Relaxed structures from a DFT study of CH2NCH adsorbed on Si-terminated tetragonal MoSi2(112)

They can include metastable forms and reference structures, such as a clean host or a free molecule. Learned potentials proposed many of the starting structures, and made any amorphous part.

A slab (C2H3Mo24NSi60), relaxed in rev-vdW-DF2 with the first 48 atoms held:
90
Lattice="12.8556 0 0 -3.222 9.6417 0 0 0 25" pbc="T T F"
Si 3.178 3.18 6
Si 9.606 3.18 6
Si -0.039 6.394 6
Si 6.389 6.394 6
Si 3.172 9.608 6
Si 9.6 9.608 6
Si 5.609 2.397 6.673
Si 12.036 2.397 6.673
Si 2.392 5.611 6.673
Si 8.82 5.611 6.673
Si -0.825 8.825 6.673
Si 5.603 8.825 6.673
Mo 1.581 1.583 7.321
Mo 8.009 1.583 7.321
Mo 4.793 4.797 7.321
Mo 11.22 4.797 7.321
Mo 1.576 8.011 7.321
Mo 8.004 8.011 7.321
Si 3.982 0.769 7.968
Si 10.41 0.769 7.968
Si 0.765 3.983 7.968
Si 7.193 3.983 7.968
Si 3.977 7.197 7.968
Si 10.404 7.197 7.968
Si 3.196 3.199 8.641
Si 9.624 3.199 8.641
Si -0.02 6.413 8.641
Si 6.407 6.413 8.641
Si 3.191 9.627 8.641
Si 9.619 9.627 8.641
Mo 5.597 2.385 9.289
Mo 12.024 2.385 9.289
Mo 2.38 5.599 9.289
Mo 8.808 5.599 9.289
Mo -0.836 8.813 9.289
Mo 5.591 8.813 9.289
Si 1.57 1.571 9.937
Si 7.997 1.571 9.937
Si 4.781 4.785 9.937
Si 11.209 4.785 9.937
Si 1.564 7.999 9.937
Si 7.992 7.999 9.937
Si 4 0.787 10.609
Si 10.428 0.787 10.609
Si 0.784 4.001 10.609
Si 7.212 4.001 10.609
Si 3.995 7.215 10.609
Si 10.423 7.215 10.609
Mo 3.205 3.202 11.306
Mo 9.612 3.184 11.257
Mo -0.019 6.409 11.302
Mo 6.401 6.408 11.258
Mo 3.183 9.626 11.289
Mo 9.602 9.611 11.259
Si 12.018 2.394 11.846
Si 8.831 5.609 11.849
Si 5.603 8.829 11.845
Si 5.595 2.408 11.88
Si 2.411 5.598 11.882
Si -0.826 8.81 11.853
Si 1.519 1.542 12.638
Si 4.831 4.83 12.591
Si 8.017 1.587 12.712
Si 11.205 4.787 12.747
Si 1.575 8.036 12.701
Si 7.998 8.005 12.723
Mo 4.004 0.816 13.17
Mo 10.44 0.808 13.181
Mo 0.807 3.99 13.151
Mo 7.224 4.017 13.153
Mo -2.415 7.229 13.186
Mo 4.006 7.24 13.164
Si 2.979 2.984 13.947
Si 9.591 3.208 13.857
Si -0.068 6.414 13.9
Si 6.354 6.373 13.859
Si 3.18 9.622 13.899
Si 9.574 9.634 13.873
Si -0.828 2.524 14.336
Si 8.768 5.73 14.324
Si 5.679 8.82 14.313
Si -0.902 9.025 14.326
Si 5.775 2.343 14.432
Si 2.243 5.807 14.383
N 3.739 3.795 15.448
C 3.318 5.015 15.743
C 4.89 3.087 16.033
H 5.534 3.782 16.59
H 3.779 5.538 16.591
H 4.523 2.284 16.694

A slab (C2H3Mo24NSi60), relaxed in rev-vdW-DF2 with the first 48 atoms held:
90
Lattice="12.8556 0 0 -3.222 9.6417 0 0 0 25" pbc="T T F"
Si 3.178 3.18 6
Si 9.606 3.18 6
Si -0.039 6.394 6
Si 6.389 6.394 6
Si 3.172 9.608 6
Si 9.6 9.608 6
Si 5.609 2.397 6.673
Si 12.036 2.397 6.673
Si 2.392 5.611 6.673
Si 8.82 5.611 6.673
Si -0.825 8.825 6.673
Si 5.603 8.825 6.673
Mo 1.581 1.583 7.321
Mo 8.009 1.583 7.321
Mo 4.793 4.797 7.321
Mo 11.22 4.797 7.321
Mo 1.576 8.011 7.321
Mo 8.004 8.011 7.321
Si 3.982 0.769 7.968
Si 10.41 0.769 7.968
Si 0.765 3.983 7.968
Si 7.193 3.983 7.968
Si 3.977 7.197 7.968
Si 10.404 7.197 7.968
Si 3.196 3.199 8.641
Si 9.624 3.199 8.641
Si -0.02 6.413 8.641
Si 6.407 6.413 8.641
Si 3.191 9.627 8.641
Si 9.619 9.627 8.641
Mo 5.597 2.385 9.289
Mo 12.024 2.385 9.289
Mo 2.38 5.599 9.289
Mo 8.808 5.599 9.289
Mo -0.836 8.813 9.289
Mo 5.591 8.813 9.289
Si 1.57 1.571 9.937
Si 7.997 1.571 9.937
Si 4.781 4.785 9.937
Si 11.209 4.785 9.937
Si 1.564 7.999 9.937
Si 7.992 7.999 9.937
Si 4 0.787 10.609
Si 10.428 0.787 10.609
Si 0.784 4.001 10.609
Si 7.212 4.001 10.609
Si 3.995 7.215 10.609
Si 10.423 7.215 10.609
Mo 3.192 3.195 11.291
Mo 9.634 3.202 11.281
Mo -0.019 6.395 11.257
Mo 6.391 6.423 11.262
Mo 3.196 9.629 11.284
Mo 9.615 9.612 11.264
Si 2.399 5.609 11.85
Si 5.601 2.385 11.884
Si 12.002 2.393 11.861
Si 8.756 5.68 11.854
Si -0.833 8.805 11.868
Si 5.62 8.815 11.89
Si 8.028 1.623 12.484
Si -1.519 4.771 12.615
Si 1.589 1.56 12.721
Si 4.796 4.798 12.727
Si 1.562 7.986 12.707
Si 7.997 7.986 12.821
Mo 7.183 3.992 13.093
Mo 4.023 0.781 13.173
Mo 10.438 0.79 13.183
Mo 0.828 4.008 13.196
Mo -2.403 7.205 13.156
Mo 3.999 7.225 13.162
Si 3.197 3.175 13.894
Si 6.406 6.334 13.894
Si -0.022 6.394 13.861
Si 3.103 9.541 13.88
Si 9.633 9.538 13.857
Si 9.41 4.837 14.027
Si -0.646 2.288 14.288
Si 2.414 5.724 14.325
Si -0.725 8.819 14.352
Si 5.623 8.907 14.416
Si 8.931 2.46 14.531
Si 5.551 2.599 14.457
C 7.599 0.311 15.418
N 7.834 1.677 15.782
C 6.581 2.345 16.151
H 3.853 9.385 16.213
H 6.781 3.347 16.556
H 6.038 1.747 16.901

A slab (C2H3Mo24NSi60), relaxed in rev-vdW-DF2 with the first 48 atoms held:
90
Lattice="12.8556 0 0 -3.222 9.6417 0 0 0 25" pbc="T T F"
Si 3.178 3.18 6
Si 9.606 3.18 6
Si -0.039 6.394 6
Si 6.389 6.394 6
Si 3.172 9.608 6
Si 9.6 9.608 6
Si 5.609 2.397 6.673
Si 12.036 2.397 6.673
Si 2.392 5.611 6.673
Si 8.82 5.611 6.673
Si -0.825 8.825 6.673
Si 5.603 8.825 6.673
Mo 1.581 1.583 7.321
Mo 8.009 1.583 7.321
Mo 4.793 4.797 7.321
Mo 11.22 4.797 7.321
Mo 1.576 8.011 7.321
Mo 8.004 8.011 7.321
Si 3.982 0.769 7.968
Si 10.41 0.769 7.968
Si 0.765 3.983 7.968
Si 7.193 3.983 7.968
Si 3.977 7.197 7.968
Si 10.404 7.197 7.968
Si 3.196 3.199 8.641
Si 9.624 3.199 8.641
Si -0.02 6.413 8.641
Si 6.407 6.413 8.641
Si 3.191 9.627 8.641
Si 9.619 9.627 8.641
Mo 5.597 2.385 9.289
Mo 12.024 2.385 9.289
Mo 2.38 5.599 9.289
Mo 8.808 5.599 9.289
Mo -0.836 8.813 9.289
Mo 5.591 8.813 9.289
Si 1.57 1.571 9.937
Si 7.997 1.571 9.937
Si 4.781 4.785 9.937
Si 11.209 4.785 9.937
Si 1.564 7.999 9.937
Si 7.992 7.999 9.937
Si 4 0.787 10.609
Si 10.428 0.787 10.609
Si 0.784 4.001 10.609
Si 7.212 4.001 10.609
Si 3.995 7.215 10.609
Si 10.423 7.215 10.609
Mo 3.188 3.19 11.267
Mo 9.623 3.205 11.26
Mo -0.029 6.404 11.264
Mo 6.403 6.404 11.281
Mo 3.175 9.6 11.259
Mo 9.613 9.626 11.261
Si 12.05 2.405 11.841
Si 8.809 5.605 11.85
Si 5.645 2.373 11.867
Si 2.427 5.592 11.852
Si -0.824 8.826 11.859
Si 5.569 8.871 11.903
Si 1.547 8.025 12.641
Si 8.032 8.022 12.617
Si 1.567 1.606 12.71
Si 4.778 4.789 12.723
Si 11.204 4.787 12.674
Si 7.957 1.497 12.931
Mo 3.996 0.8 13.163
Mo 10.469 0.825 13.154
Mo 0.816 4.047 13.2
Mo 7.237 4.02 13.185
Mo 4.067 7.209 13.173
Mo 10.416 7.257 13.178
Si -0.202 6.439 13.842
Si 6.254 0.042 13.947
Si 12.766 0.005 13.863
Si 3.141 3.219 13.871
Si 9.601 3.171 13.853
Si 6.416 6.369 13.854
Si -0.844 2.562 14.313
Si 8.943 5.584 14.337
Si 2.033 6.099 14.295
Si -0.992 9.143 14.348
Si 5.463 2.647 14.367
Si 6.101 8.665 14.431
N 3.598 8.338 15.161
C 3.292 6.972 15.317
C 4.835 8.781 15.883
H 3.909 6.463 16.064
H 7.923 0.164 16.257
H 5.029 8.108 16.73

A slab (C2H3Mo24NSi60), relaxed in rev-vdW-DF2 with the first 48 atoms held:
90
Lattice="12.8556 0 0 -3.222 9.6417 0 0 0 25" pbc="T T F"
Si 3.178 3.18 6
Si 9.606 3.18 6
Si -0.039 6.394 6
Si 6.389 6.394 6
Si 3.172 9.608 6
Si 9.6 9.608 6
Si 5.609 2.397 6.673
Si 12.036 2.397 6.673
Si 2.392 5.611 6.673
Si 8.82 5.611 6.673
Si -0.825 8.825 6.673
Si 5.603 8.825 6.673
Mo 1.581 1.583 7.321
Mo 8.009 1.583 7.321
Mo 4.793 4.797 7.321
Mo 11.22 4.797 7.321
Mo 1.576 8.011 7.321
Mo 8.004 8.011 7.321
Si 3.982 0.769 7.968
Si 10.41 0.769 7.968
Si 0.765 3.983 7.968
Si 7.193 3.983 7.968
Si 3.977 7.197 7.968
Si 10.404 7.197 7.968
Si 3.196 3.199 8.641
Si 9.624 3.199 8.641
Si -0.02 6.413 8.641
Si 6.407 6.413 8.641
Si 3.191 9.627 8.641
Si 9.619 9.627 8.641
Mo 5.597 2.385 9.289
Mo 12.024 2.385 9.289
Mo 2.38 5.599 9.289
Mo 8.808 5.599 9.289
Mo -0.836 8.813 9.289
Mo 5.591 8.813 9.289
Si 1.57 1.571 9.937
Si 7.997 1.571 9.937
Si 4.781 4.785 9.937
Si 11.209 4.785 9.937
Si 1.564 7.999 9.937
Si 7.992 7.999 9.937
Si 4 0.787 10.609
Si 10.428 0.787 10.609
Si 0.784 4.001 10.609
Si 7.212 4.001 10.609
Si 3.995 7.215 10.609
Si 10.423 7.215 10.609
Mo 3.201 3.199 11.277
Mo 9.62 3.185 11.269
Mo -0.021 6.395 11.285
Mo 6.413 6.415 11.278
Mo 3.179 9.638 11.264
Mo 9.616 9.609 11.254
Si -0.834 8.818 11.848
Si 5.554 8.898 11.847
Si 5.599 2.391 11.906
Si 12.03 2.389 11.869
Si 2.397 5.594 11.875
Si 8.781 5.601 11.872
Si 4.843 4.8 12.47
Si 8.12 7.982 12.623
Si 1.573 1.535 12.662
Si 11.24 4.764 12.745
Si 1.576 7.998 12.676
Si 8.015 1.582 12.773
Mo 4.002 0.777 13.14
Mo 3.96 7.237 13.1
Mo 10.454 0.785 13.153
Mo 0.865 3.999 13.211
Mo 7.19 4.003 13.212
Mo -2.393 7.212 13.188
Si 9.649 3.099 13.873
Si 0.013 6.34 13.894
Si 3.194 9.513 13.886
Si 9.653 9.558 13.861
Si 3.093 2.949 14.003
Si 6.186 8.079 14.021
Si -0.6 2.283 14.339
Si 8.993 5.488 14.295
Si -0.573 8.712 14.316
Si 2.594 5.663 14.441
Si 5.869 2.16 14.457
Si 5.535 5.676 14.562
N 3.938 3.53 15.481
C 3.952 4.936 15.683
C 4.975 2.684 16.096
H 4.529 1.831 16.628
H 3.971 5.247 16.743
H 5.601 3.278 16.776
